Relaxed structures: amorphous Fe60B22Al12Cr6

A learned potential made each cell by melting and quenching, and DFT then relaxed it at 0 K.

A cell of the glass, with its volume free (12 Al, 22 B, 6 Cr and 60 Fe atoms), relaxed in r2SCAN:
100
Lattice="10.2447 0 0 0 10.2447 0 0 0 10.2447" pbc="T T T"
B 7.425 9.245 0.045
Al 0.396 10.01 0.032
B 2.341 7.353 0.125
Fe 2.909 9.435 0.1
Fe 5.214 9.028 0.184
Fe 7.229 4.562 0.359
Fe 0.388 6.499 0.377
Fe 6.935 7.199 0.422
Fe 4.39 4.367 0.669
Fe 2.207 3.396 0.789
Fe 4.247 6.889 0.791
Fe 0.307 2.059 1.049
Fe 9.106 8.165 0.987
Cr 8.373 0.611 1.44
Fe 6.161 2.61 1.422
Fe 1.378 8.418 1.711
Fe 4.883 0.606 1.839
Fe 2.373 0.859 1.778
B 3.96 2.604 1.849
Fe 8.583 3.202 1.882
Fe 8.629 5.638 1.859
Al 2.361 5.7 1.851
Cr 6.89 9.146 2.132
Fe 0.419 4.28 2.515
Al 3.795 8.892 2.514
Al 6.06 6.573 2.672
B 8.125 7.469 2.727
B 6.673 1.02 2.918
Fe 4.34 4.44 3.065
Al 0.202 6.7 3.061
B 1.252 9.936 3.187
Fe 0.053 1.406 3.33
B 8.19 1.864 3.312
Fe 9.645 8.988 3.263
Al 2.27 2.897 3.387
Al 6.809 4.178 3.516
Fe 3.718 6.761 3.599
Fe 4.704 2.102 3.717
Fe 5.508 10.025 4.1
Fe 8.094 0.115 4.202
Fe 9.164 3.564 4.166
Fe 8.426 5.974 4.34
Fe 1.841 8.216 4.266
Fe 2.761 0.477 4.439
B 5.243 7.921 4.359
Fe 1.844 5.44 4.478
Fe 7.314 8.174 4.525
Fe 6.809 2.1 4.866
B 3.807 8.813 4.885
B 3.949 5.222 4.952
Cr 5.881 6.053 5.288
Fe 0.378 10.069 5.279
B 3.362 2.331 5.454
Fe 1.064 2.511 5.516
Fe 5.074 3.576 5.642
Fe 10.141 7.412 5.651
B 6.802 0.222 5.795
Cr 8.99 1.707 5.819
Al 10.2 4.755 6.033
Fe 3.76 6.996 6.024
Fe 4.862 0.97 6.063
Fe 2.772 4.18 6.276
Fe 7.65 4.32 6.288
Cr 5.511 8.75 6.3
Al 7.841 7 6.619
Fe 2.256 8.866 6.58
Fe 8.398 9.428 6.591
Fe 2.442 1.03 6.836
B 0.084 8.85 7.082
Al 1.705 6.326 7.162
Fe 6.921 2.134 7.368
B 5.444 7.007 7.425
B 6.53 0.068 7.494
Fe 0.308 0.563 7.663
Fe 4.112 2.524 7.707
Fe 9.38 2.94 7.755
Cr 1.425 3.426 8.132
Fe 4.351 5.344 8.178
Fe 9.579 5.631 8.253
Al 4.295 10.233 8.303
B 7.796 3.998 8.431
Fe 7.033 5.883 8.533
Fe 3.508 7.774 8.541
Fe 6.578 8.554 8.468
B 2.09 9.812 8.453
Fe 8.92 7.985 8.73
Fe 1.064 8.017 8.845
Fe 8.464 0.214 8.864
Fe 5.778 3.531 9.036
B 5.354 7.107 9.213
Fe 2.081 1.468 9.343
B 10.106 1.755 9.298
B 3.414 3.598 9.257
Fe 2.26 5.43 9.494
Fe 6.293 0.857 9.608
Fe 8.132 2.443 9.805
B 5.611 5.602 9.998
B 8.626 6.221 10.041
Fe 4.191 1.853 10.192
Al 9.956 4.157 10.211

A cell of the glass, with its volume free (12 Al, 22 B, 6 Cr and 60 Fe atoms), relaxed in r2SCAN:
100
Lattice="10.2533 0 0 0 10.2533 0 0 0 10.2533" pbc="T T T"
Al 9.139 2.219 0.022
Fe 8.292 4.669 0.02
Fe 4.977 2.746 0.055
B 6.176 4.385 0.092
Fe 2.675 1.274 0.226
Fe 8.468 7.416 0.273
Fe 0.877 7.469 0.324
Fe 6.416 8.783 0.303
Fe 1.972 4.864 0.505
Fe 3.481 7.056 0.612
Al 6.676 0.915 0.96
Fe 4.154 9.315 1.093
Fe 9.457 9.477 1.087
B 4.496 1.018 1.214
B 3.192 3.151 1.24
Fe 4.591 4.929 1.419
Fe 9.955 5.558 1.385
Fe 1.01 2.725 1.535
Fe 7.142 3.254 1.52
B 0.751 0.694 1.71
Fe 1.784 9.153 1.714
Fe 7.293 5.614 2.05
Fe 8.924 1.208 2.28
Fe 5.501 7.353 2.254
Cr 4.943 2.631 2.45
Fe 1.942 6.421 2.413
B 1.052 4.584 2.48
Fe 10.022 7.588 2.519
Al 7.573 8.768 2.514
Fe 2.843 1.147 2.638
B 3.394 7.841 2.66
Fe 9.287 3.64 2.756
B 3.382 9.485 3.132
Cr 2.921 4.033 3.204
B 3.976 6.156 3.206
Cr 5.384 0.168 3.251
B 8.834 6.053 3.376
Fe 5.595 4.755 3.628
Fe 0.695 1.498 3.715
Al 7.101 2.241 3.734
Al 9.778 9.646 3.677
B 0.881 3.499 3.795
Fe 0.382 5.547 4.193
Fe 1.688 8.511 4.152
Fe 7.065 6.975 4.298
Fe 7.889 4.518 4.421
Fe 4.393 8.282 4.472
Fe 4.571 2.253 4.684
Fe 2.675 6.528 4.826
Fe 3.156 0.217 4.922
B 4.975 6.398 4.874
Fe 9.447 7.586 4.934
Fe 7.166 9.387 4.972
Al 8.926 1.209 5.287
B 6.163 3.487 5.352
Al 2.188 2.42 5.462
Fe 10.01 3.405 5.54
Al 4.006 4.447 5.56
B 5.153 9.889 5.634
Fe 0.873 10.235 5.797
Fe 6.446 1.314 5.884
Fe 6.346 5.437 6.137
B 7.795 7.585 6.156
Fe 5.742 7.868 6.404
Cr 8.88 5.586 6.47
Fe 7.833 3.132 6.551
Al 1.295 5.169 6.586
Fe 1.052 7.776 6.617
Fe 8.838 9.443 6.767
Fe 4.336 1.204 6.937
Fe 3.893 6.431 6.883
Fe 3.261 9.105 6.931
B 9.257 7.494 7.127
B 0.996 2.937 7.239
B 7.887 1.02 7.305
Fe 5.394 3.344 7.345
Fe 6.232 9.874 7.636
Fe 9.89 1.296 7.738
Fe 2.947 3.669 7.692
Fe 2.184 1.102 7.843
B 1.138 9.659 7.792
B 5.722 6.35 7.946
Fe 9.539 3.713 8.185
Fe 7.448 7.557 8.248
Cr 7.151 4.787 8.338
B 3.837 2.203 8.713
Cr 9.859 6.083 8.747
Al 2.262 6.588 8.695
Fe 6.797 2.023 8.767
Al 4.71 8.082 8.832
Fe 10.046 8.531 8.758
Fe 4.411 5.166 9.099
Al 8.191 10.025 9.218
Fe 4.611 0.37 9.294
Fe 1.255 2.877 9.271
Fe 2.437 9.089 9.408
Fe 0.611 0.323 9.797
B 3.19 3.497 9.754
B 0.044 4.216 10.131
Fe 6.171 6.454 10.179

A cell of the glass, with its volume free (12 Al, 22 B, 6 Cr and 60 Fe atoms), relaxed in r2SCAN:
100
Lattice="10.2405 0 0 0 10.2405 0 0 0 10.2405" pbc="T T T"
B 2.498 9.187 0.092
Fe 6.031 1.104 0.381
Cr 6.222 6.386 0.363
Fe 6.506 3.959 0.522
Fe 1.521 7.407 0.656
Fe 2.375 5.105 0.753
Al 2.855 0.988 1.041
B 4.515 5.191 1.039
Al 0.223 1.282 1.123
Fe 8.186 2.163 1.052
Fe 4.254 3.117 1.058
B 8.565 4.19 1.258
B 7.547 7.908 1.401
Fe 8.453 9.85 1.41
Fe 0.049 5.298 1.678
Fe 3.74 9.035 1.733
Fe 1.676 3.124 1.95
Fe 8.019 6.044 2.028
Fe 9.801 7.848 2.045
Fe 6.139 9.217 1.978
Fe 1.394 9.381 2.145
B 6.978 0.842 2.189
B 9.815 3.183 2.15
Fe 4.153 6.823 2.292
B 6.324 7.224 2.539
Fe 4.85 0.801 2.551
Fe 5.875 5.155 2.603
B 3.455 2.242 2.77
Al 6.142 2.756 2.855
Fe 3.598 4.383 3.041
Al 1.785 6.349 3.068
B 9.779 9.772 3.13
Fe 8.685 1.351 3.276
Cr 8.315 4.013 3.463
Fe 0.819 1.218 3.597
B 2.896 8.211 3.564
Fe 7.997 8.406 3.603
B 2.358 2.837 3.924
Fe 5.042 8.432 3.941
Cr 2.903 0.14 4.028
Fe 0.645 4.085 4
Al 9.518 6.293 4.014
Al 6.594 0.331 4.338
Fe 0.751 8.515 4.342
Cr 7.017 6.284 4.569
Fe 4.212 2.226 4.701
Fe 5.505 4.27 4.742
Fe 3.85 6.191 4.811
Fe 9.104 10.071 5.151
B 1.98 1.98 5.35
B 9.23 4.365 5.33
Fe 9.819 2.309 5.455
Fe 2.523 4.067 5.726
Fe 2.839 8.343 5.748
B 4.797 7.737 5.834
Fe 6.698 8.618 5.829
Al 1.218 6.288 5.906
Fe 4.619 10.112 5.85
Fe 9.162 7.846 6.01
Cr 1.436 0.171 6.212
Fe 7.41 3.878 6.191
B 0.43 4.196 6.249
Al 5.92 1.986 6.403
B 0.874 8.374 6.547
Fe 5.93 6.286 6.654
Fe 8.247 1.182 6.942
Cr 4.789 4.184 6.89
Fe 3.393 1.719 7.022
Fe 8.825 5.706 6.961
B 8.039 9.358 7.039
Fe 1.193 2.537 7.338
Fe 3.306 6.262 7.417
B 3.257 9.913 7.375
Fe 9.237 3.542 7.721
Fe 4.699 8.335 7.727
Fe 9.874 9.53 7.724
Fe 6.097 0.004 7.803
B 2.952 3.704 7.861
Fe 1.188 4.858 8.131
Fe 7.463 7.562 8.121
Fe 0.147 7.1 8.247
Fe 2.168 8.454 8.318
Fe 6.665 4.881 8.399
B 5.442 6.677 8.689
Fe 1.915 0.578 8.818
Fe 9.906 1.442 8.894
Al 4.742 2.478 8.944
Al 7.406 2.457 8.896
B 2.095 6.374 9.186
Fe 4.112 4.924 9.287
Al 8.026 10.06 9.28
Fe 4.148 10.062 9.417
Fe 8.698 5.257 9.619
Fe 2.296 2.834 9.662
B 0.559 5.757 9.94
Fe 6.078 8.671 9.937
Fe 3.84 7.321 9.969
Al 0.282 9.295 10.032
Fe 8.807 7.573 10.101
Fe 0.027 3.546 10.151

A cell of the glass, with its volume free (12 Al, 22 B, 6 Cr and 60 Fe atoms), relaxed in r2SCAN:
100
Lattice="10.2248 0 0 0 10.2248 0 0 0 10.2248" pbc="T T T"
B 5.855 4.78 0.013
B 7.087 7.496 0.123
B 5.034 3.24 0.242
Cr 10.005 9.566 0.212
Fe 5.41 1.121 0.287
Al 4.051 8.976 0.289
Fe 2.998 2.495 0.41
B 7.907 9.021 0.433
Fe 2.876 6.649 0.451
Al 8.255 1.282 0.609
Fe 0.441 2.179 0.786
B 1.677 8.274 0.801
Fe 2.024 0.062 1.053
Al 9.369 4.947 1.372
Cr 6.847 3.48 1.532
Cr 8.677 7.371 1.482
Fe 4.37 4.762 1.572
Fe 6.505 6.093 1.694
B 4.504 6.992 1.729
Fe 6.109 8.701 1.75
B 4.843 2.639 1.915
Fe 1.639 3.968 2.003
Fe 1.096 6.418 2.052
Fe 3.942 0.779 2.196
B 1.96 1.741 2.272
Fe 0.547 8.624 2.446
Fe 0.011 0.63 2.502
Fe 8.367 9.497 2.531
Cr 6.61 1.16 2.602
Fe 9.049 2.875 2.575
Fe 3.103 8.369 2.582
B 7.349 7.501 3.198
Fe 3.311 3.037 3.384
Fe 7.957 5.188 3.439
Al 3.116 5.853 3.436
Fe 5.308 7.305 3.682
Fe 2.192 0.138 3.827
Fe 0.743 2.426 3.794
B 7.39 3.12 3.781
Al 5.473 4.708 3.758
Fe 9.228 7.214 3.929
Al 0.471 4.959 3.975
Al 4.965 9.788 3.973
Fe 5.351 2.238 4.24
Al 8.556 1.185 4.362
Fe 1.31 7.262 4.411
Fe 7.419 9.178 4.712
Fe 0.074 9.374 4.755
Fe 9.185 3.524 5.133
Fe 3.324 8.185 5.086
B 8.733 5.552 5.345
Fe 7.064 6.778 5.304
Al 2.001 3.12 5.633
Fe 6.864 4.039 5.61
Fe 3.635 0.771 5.814
Fe 2.525 5.659 5.895
Fe 4.841 6.173 5.878
Fe 0.284 1.297 6.007
B 1.774 9.899 5.959
B 8.903 9.973 6.023
Fe 6.109 1.01 6.07
Fe 4.43 3.618 6.106
Al 5.403 8.669 6.286
Fe 0.236 5.683 6.445
Fe 9.07 7.65 6.367
Fe 1.531 7.922 6.663
Al 8.265 2.297 6.954
B 3.011 9.278 7.028
B 6.166 2.882 7.164
Fe 7.56 9.367 7.273
Fe 0.201 3.494 7.444
Fe 8.221 5.045 7.373
B 3.744 5.257 7.454
Fe 0.009 9.547 7.628
Fe 2.137 1.167 7.684
Fe 6.606 7.031 7.776
Fe 2.514 3.609 7.909
Fe 5.733 4.866 8.008
B 0.202 7.297 8.045
Fe 3.893 7.388 7.965
Fe 4.439 10.056 8.207
Fe 1.86 6.06 8.276
Fe 6.719 1.028 8.437
Al 4.452 2.254 8.377
B 9.868 5.574 8.564
Fe 9.567 1.315 8.707
Fe 8.637 7.779 8.933
Fe 1.999 8.858 8.989
B 1.117 2.502 9.058
B 8.298 9.907 9.154
Cr 6.909 3.126 9.269
Fe 6.256 9.104 9.358
B 1.235 0.745 9.515
Fe 9.19 3.55 9.518
Fe 3.805 4.786 9.48
B 3.086 0.567 9.564
Fe 7.748 5.599 9.744
Cr 1.247 4.511 9.987
Fe 5.244 6.735 9.961
Fe 0.299 6.936 10.124
